Relaxed surfaces of NbCu5Ba4Sm2O14 (P4/mbm)

Miller indices refer to the conventional cell with roughly a = 5.5 Å, c = 24.0 Å. A slab's termination, or an adsorbate's site, needn't be the most stable one. Unless it was free, the lattice is the bulk crystal's, which may come from another functional.

A (100) slab (16 Ba, 20 Cu, 4 Nb, 56 O and 8 Sm atoms), relaxed in r2SCAN:
104
Lattice="5.5141 0 0 0 23.981 0 0 0 26.8245" pbc="T T F"
O 1.092 0 8.198
O 4.36 4.554 8.175
O 4.36 19.427 8.175
O 1.119 7.743 8.252
O 1.119 16.238 8.252
Ba 0.014 2.352 9.034
Ba 0.014 21.629 9.034
O 2.927 1.89 9.182
O 2.927 22.091 9.182
Nb 2.546 0 9.294
Cu 2.995 4.343 9.332
Sm 0.026 6.091 9.312
Ba 5.47 9.779 9.275
Ba 5.47 14.202 9.275
Sm 0.026 17.89 9.312
Cu 2.995 19.638 9.332
Cu 2.534 7.962 9.383
Cu 2.72 11.99 9.405
Cu 2.534 16.019 9.383
O 2.729 10.197 9.502
O 2.729 13.784 9.502
O 4.527 0 10.285
O 1.39 4.529 10.381
O 4.15 7.596 10.42
O 4.15 16.385 10.42
O 1.39 19.452 10.381
O 4.139 4.565 10.864
O 1.388 7.538 10.9
O 1.388 16.443 10.9
O 4.139 19.416 10.864
O 1.747 0 10.978
Nb 5.412 0 11.956
O 0.079 1.964 11.984
Ba 2.789 2.353 12.019
Cu 0.081 4.319 12.036
Sm 2.76 6.041 12.026
Cu 5.425 7.759 12.048
O 5.45 10.196 11.962
Cu 5.445 11.99 11.979
O 5.45 13.785 11.962
Cu 5.425 16.222 12.048
Sm 2.76 17.94 12.026
Cu 0.081 19.662 12.036
Ba 2.789 21.628 12.019
O 0.079 22.017 11.984
Ba 2.683 9.744 12.095
Ba 2.683 14.237 12.095
O 3.899 0 13.118
O 1.54 4.531 13.301
O 3.952 7.578 13.289
O 3.952 16.403 13.289
O 1.54 19.45 13.301
O 4.297 4.531 13.526
O 1.195 7.577 13.536
O 1.195 16.404 13.536
O 4.297 19.45 13.526
O 1.143 0 13.708
Ba 5.44 9.744 14.73
Ba 5.44 14.237 14.73
O 2.836 1.964 14.842
Ba 0.032 2.353 14.809
Cu 2.838 4.319 14.791
Sm 0.003 6.041 14.801
Cu 2.667 7.76 14.778
Cu 2.688 11.99 14.846
Cu 2.667 16.221 14.778
Sm 0.003 17.94 14.801
Cu 2.838 19.662 14.791
Ba 0.032 21.628 14.809
O 2.836 22.017 14.842
Nb 2.655 0 14.87
O 2.693 10.196 14.863
O 2.693 13.785 14.863
O 4.504 0 15.848
O 4.145 7.538 15.926
O 4.145 16.443 15.926
O 1.382 4.566 15.963
O 1.382 19.415 15.963
O 4.147 4.53 16.446
O 1.393 7.597 16.405
O 1.393 16.384 16.405
O 4.147 19.451 16.446
O 1.77 0 16.541
O 5.486 10.197 17.323
O 5.486 13.784 17.323
Cu 5.291 7.963 17.443
Cu 5.478 11.99 17.42
Cu 5.291 16.018 17.443
Nb 5.303 0 17.532
Cu 0.238 4.343 17.494
Sm 2.782 6.092 17.514
Sm 2.782 17.889 17.514
Cu 0.238 19.638 17.494
O 0.17 1.89 17.644
Ba 2.713 9.78 17.551
Ba 2.713 14.201 17.551
O 0.17 22.091 17.644
Ba 2.77 2.352 17.794
Ba 2.77 21.629 17.794
O 3.848 0 18.628
O 3.876 7.745 18.573
O 3.876 16.236 18.573
O 1.602 4.555 18.651
O 1.602 19.426 18.651

A (100) slab (16 Ba, 20 Cu, 4 Nb, 56 O and 8 Sm atoms, net moment 1.8 μB), relaxed in r2SCAN with the first 42 atoms held:
104
Lattice="5.5141 0 0 0 23.981 0 0 0 26.5398" pbc="T T F"
Nb 2.757 0 12.039
O 2.757 1.966 12.039
Ba 0 2.406 12.039
Cu 2.757 4.427 12.039
Sm 0 6.07 12.039
Cu 2.757 7.738 12.039
Ba 0 9.716 12.039
O 2.757 10.195 12.039
Cu 2.757 11.99 12.039
O 2.757 13.786 12.039
Ba 0 14.265 12.039
Cu 2.757 16.243 12.039
Sm 0 17.911 12.039
Cu 2.757 19.554 12.039
Ba 0 21.575 12.039
O 2.757 22.015 12.039
O 4.427 0 13.126
O 1.375 4.586 13.414
O 4.132 4.586 13.421
O 1.38 7.56 13.419
O 4.137 7.56 13.416
O 1.38 16.421 13.419
O 4.137 16.421 13.416
O 1.375 19.395 13.414
O 4.132 19.395 13.421
O 1.67 0 13.71
Nb 0 0 14.796
O 0 1.966 14.796
Ba 2.757 2.406 14.796
Cu 0 4.427 14.796
Sm 2.757 6.07 14.796
Cu 0 7.738 14.796
Ba 2.757 9.716 14.796
O 0 10.195 14.796
Cu 0 11.99 14.796
O 0 13.786 14.796
Ba 2.757 14.265 14.796
Cu 0 16.243 14.796
Sm 2.757 17.911 14.796
Cu 0 19.554 14.796
Ba 2.757 21.575 14.796
O 0 22.015 14.796
O 1.248 4.46 8.147
O 4.199 4.46 8.146
O 1.248 19.521 8.147
O 4.199 19.521 8.146
O 1.306 7.677 8.175
O 4.171 7.665 8.194
O 1.306 16.304 8.175
O 4.171 16.316 8.194
O 1.543 0 8.278
Ba 2.707 2.343 8.92
Ba 2.707 21.638 8.92
Sm 2.727 6.043 9.031
Sm 2.727 17.938 9.031
Ba 2.757 9.581 9.106
Ba 2.757 14.4 9.106
Cu 0.001 11.99 9.317
Nb 0.13 0 9.435
O 5.29 1.879 9.393
Cu 5.48 4.416 9.383
Cu 5.505 7.693 9.374
Cu 5.505 16.288 9.374
Cu 5.48 19.565 9.383
O 5.29 22.102 9.393
O 0.002 10.294 9.518
O 0.002 13.687 9.518
O 3.628 0 10.333
O 1.336 4.601 10.695
O 4.138 4.668 10.702
O 1.351 7.578 10.715
O 4.181 7.624 10.739
O 1.351 16.403 10.715
O 4.181 16.357 10.739
O 4.138 19.313 10.702
O 1.336 19.38 10.695
O 0.953 0 11.126
O 3.768 0 15.907
O 1.353 4.587 16.234
O 1.324 7.6 16.228
O 4.188 7.592 16.225
O 1.324 16.381 16.228
O 4.188 16.389 16.225
O 1.353 19.394 16.234
O 4.168 4.564 16.255
O 4.168 19.417 16.255
O 0.984 0 16.499
Sm 0.001 6.064 17.273
Sm 0.001 17.917 17.273
Ba 0.001 9.777 17.356
O 2.759 10.204 17.401
O 2.759 13.776 17.401
Ba 0.001 14.204 17.356
Cu 2.758 11.99 17.473
Nb 2.919 0 17.612
Ba 5.51 2.243 17.577
Cu 2.754 5.019 17.625
Cu 2.756 7.441 17.634
Cu 2.756 16.54 17.634
Cu 2.754 18.961 17.625
Ba 5.51 21.738 17.577
O 2.466 1.815 17.922
O 2.466 22.166 17.922
O 4.487 0 18.574

A (001) slab (8 Ba, 10 Cu, 2 Nb, 28 O and 4 Sm atoms, net moment 0.5 μB), relaxed in r2SCAN with the first 30 atoms held:
52
Lattice="5.5141 0 0 0 5.5141 0 0 0 37.8033" pbc="T T F"
Ba 2.757 0 12.45
Ba 0 2.757 12.45
Cu 0 0 14.427
Cu 2.757 2.757 14.427
O 1.38 1.377 14.605
O 4.137 1.38 14.605
O 1.377 4.134 14.605
O 4.134 4.137 14.605
Sm 2.757 0 16.095
Sm 0 2.757 16.095
O 1.375 1.382 17.579
O 4.132 1.375 17.579
O 1.382 4.139 17.579
O 4.139 4.132 17.579
Cu 0 0 17.739
Cu 2.757 2.757 17.739
Ba 2.757 0 19.759
Ba 0 2.757 19.759
O 0 0 20.199
O 2.757 2.757 20.199
Nb 0 0 22.165
O 1.67 1.087 22.165
O 4.427 1.67 22.165
Nb 2.757 2.757 22.165
O 1.087 3.844 22.165
O 3.844 4.427 22.165
O 0 0 24.132
O 2.757 2.757 24.132
Ba 2.757 0 24.571
Ba 0 2.757 24.571
Ba 2.757 0 7.916
Ba 0 2.757 7.916
O 0 0 8.12
O 2.757 2.757 8.12
Cu 0 0 9.954
Cu 2.757 2.757 9.954
O 0 0 11.716
O 2.757 2.757 11.716
Cu 0 0 26.545
Cu 2.757 2.757 26.545
O 1.373 1.384 26.695
O 4.13 1.373 26.695
O 1.384 4.141 26.695
O 4.141 4.13 26.695
Sm 2.757 0 28.311
Sm 0 2.757 28.311
O 1.38 1.378 29.629
O 4.137 1.38 29.629
O 1.378 4.135 29.629
O 4.135 4.137 29.629
Cu 0 0 29.92
Cu 2.757 2.757 29.92

A (101) slab (16 Ba, 20 Cu, 4 Nb, 56 O and 8 Sm atoms), relaxed in r2SCAN with the first 46 atoms held:
104
Lattice="5.5141 0 0 0 24.6067 0 0 0 28.596" pbc="T T F"
Cu 0 5.07 12.002
Ba 2.757 6.997 12.445
Ba 0 19.173 12.415
O 2.757 19.601 12.514
O 1.382 1.69 12.635
O 4.139 1.688 12.642
O 0 7.464 12.552
O 1.38 13.841 12.606
O 4.137 13.841 12.602
Cu 0 9.214 12.955
Nb 2.757 21.518 12.955
O 1.377 4.587 13.307
O 4.134 4.588 13.303
O 1.375 16.74 13.267
O 4.132 16.739 13.274
O 0 10.964 13.357
O 2.757 23.434 13.395
Ba 2.757 11.431 13.464
Ba 0 23.863 13.494
Cu 2.757 1.225 13.947
Cu 0 13.359 13.908
O 4.427 21.274 14.014
Sm 0 2.827 14.315
Sm 2.757 14.984 14.281
Cu 0 16.586 14.65
O 1.67 21.143 14.582
Cu 2.757 4.452 14.689
Ba 0 6.379 15.132
Ba 2.757 18.555 15.102
O 2.757 6.846 15.239
O 0 18.984 15.201
O 1.375 1.072 15.322
O 4.132 1.071 15.329
O 1.377 13.223 15.293
O 4.134 13.224 15.289
Cu 2.757 8.596 15.641
Nb 0 20.9 15.641
O 1.38 3.969 15.994
O 4.137 3.97 15.99
O 2.757 10.346 16.044
O 1.382 16.122 15.954
O 4.139 16.121 15.961
O 0 22.816 16.082
Ba 0 10.814 16.151
Ba 2.757 23.245 16.181
Cu 2.757 12.741 16.594
O 4.681 16.503 7.839
Cu 0.14 15.123 8.647
Sm 2.888 16.082 9.167
Cu 0.097 17.455 9.176
O 1.709 22.374 9.303
O 5.28 20.403 9.637
Ba 2.778 19.949 9.718
Ba 0.03 7.267 9.836
O 1.358 14.431 9.888
O 4.142 14.439 10.019
O 2.732 8.195 10.053
O 4.047 2.185 10.152
Nb 0.199 22.148 10.3
Cu 2.743 9.9 10.358
O 1.464 17.507 10.481
O 4.128 17.374 10.637
O 5.377 24.003 10.632
Ba 2.804 24.518 10.675
O 1.315 5.227 10.774
O 4.189 5.377 10.824
Ba 5.506 12.124 10.771
O 2.752 11.594 10.85
Cu 2.75 13.881 11.199
Cu 5.412 1.793 11.279
O 3.725 21.897 11.308
Sm 2.876 3.609 11.515
Sm 0 15.599 11.661
O 0.998 21.691 11.945
Cu 2.761 17.275 11.98
Cu 0.004 0.536 16.616
O 3.755 20.727 16.651
Sm 2.757 2.212 16.935
Sm 0.118 14.202 17.08
Cu 2.655 16.018 17.317
O 0.967 20.522 17.288
Cu 5.507 3.929 17.398
O 5.509 6.216 17.746
Ba 2.749 5.687 17.825
O 1.431 12.434 17.772
O 4.072 12.583 17.822
Ba 0.047 17.9 17.921
O 1.371 0.436 17.959
O 2.62 18.416 17.965
O 4.221 0.304 18.115
Cu 5.5 7.91 18.238
Nb 2.956 20.271 18.296
O 1.289 15.627 18.444
O 5.489 9.615 18.543
O 1.385 3.372 18.577
O 4.116 3.379 18.709
Ba 2.786 10.544 18.76
Ba 0.021 22.469 18.878
O 2.525 22.018 18.958
O 4.466 20.045 19.294
Cu 2.854 0.354 19.42
Sm 0.132 1.728 19.429
Cu 2.897 2.687 19.949
O 1.924 1.307 20.757
